Relaxed surfaces of Hf4TaC5 (R-3m)

Miller indices refer to the conventional cell with roughly a = 3.3 Å, c = 39.9 Å. A slab's termination, or an adsorbate's site, needn't be the most stable one. Unless it was free, the lattice is the bulk crystal's, which may come from another functional.

A (1 0 -1 10) slab (25 C, 20 Hf and 5 Ta atoms), relaxed in r2SCAN:
50
Lattice="3.252 0 0 0 16.277 0 0 0 24.2932" pbc="T T F"
C 0 3.254 7.494
C 0 6.567 7.501
C 0 16.231 7.532
Hf 1.626 1.61 7.592
Hf 1.626 4.907 7.575
Hf 1.626 8.199 7.611
C 0 9.894 7.573
C 0 12.959 7.633
Hf 1.626 14.614 7.667
Ta 1.626 11.422 7.786
C 1.626 1.604 9.802
Hf 0 3.253 9.828
C 1.626 4.896 9.792
Hf 0 6.523 9.845
C 1.626 8.18 9.82
C 1.626 11.46 9.843
Hf 0 9.773 9.918
Ta 0 13.064 9.949
C 1.626 14.595 9.868
Hf 0 16.261 9.876
Hf 1.626 1.613 12.123
C 0 3.239 12.118
Hf 1.626 4.888 12.123
C 0 6.514 12.147
C 0 13.073 12.137
Ta 1.626 14.653 12.147
Hf 1.626 8.141 12.17
C 0 9.789 12.176
Hf 1.626 11.415 12.171
C 0 16.233 12.156
Ta 0 16.241 14.344
Hf 0 3.255 14.375
Hf 0 6.505 14.448
Hf 0 13.044 14.418
C 1.626 14.71 14.425
C 1.626 1.568 14.45
C 1.626 4.848 14.473
C 1.626 8.133 14.501
Hf 0 9.775 14.465
C 1.626 11.424 14.491
Ta 1.626 1.607 16.507
Hf 1.626 14.691 16.627
C 0 0.07 16.66
C 0 3.135 16.721
Hf 1.626 4.83 16.682
Hf 1.626 8.121 16.718
Hf 1.626 11.418 16.702
C 0 6.461 16.792
C 0 9.774 16.799
C 0 13.074 16.761
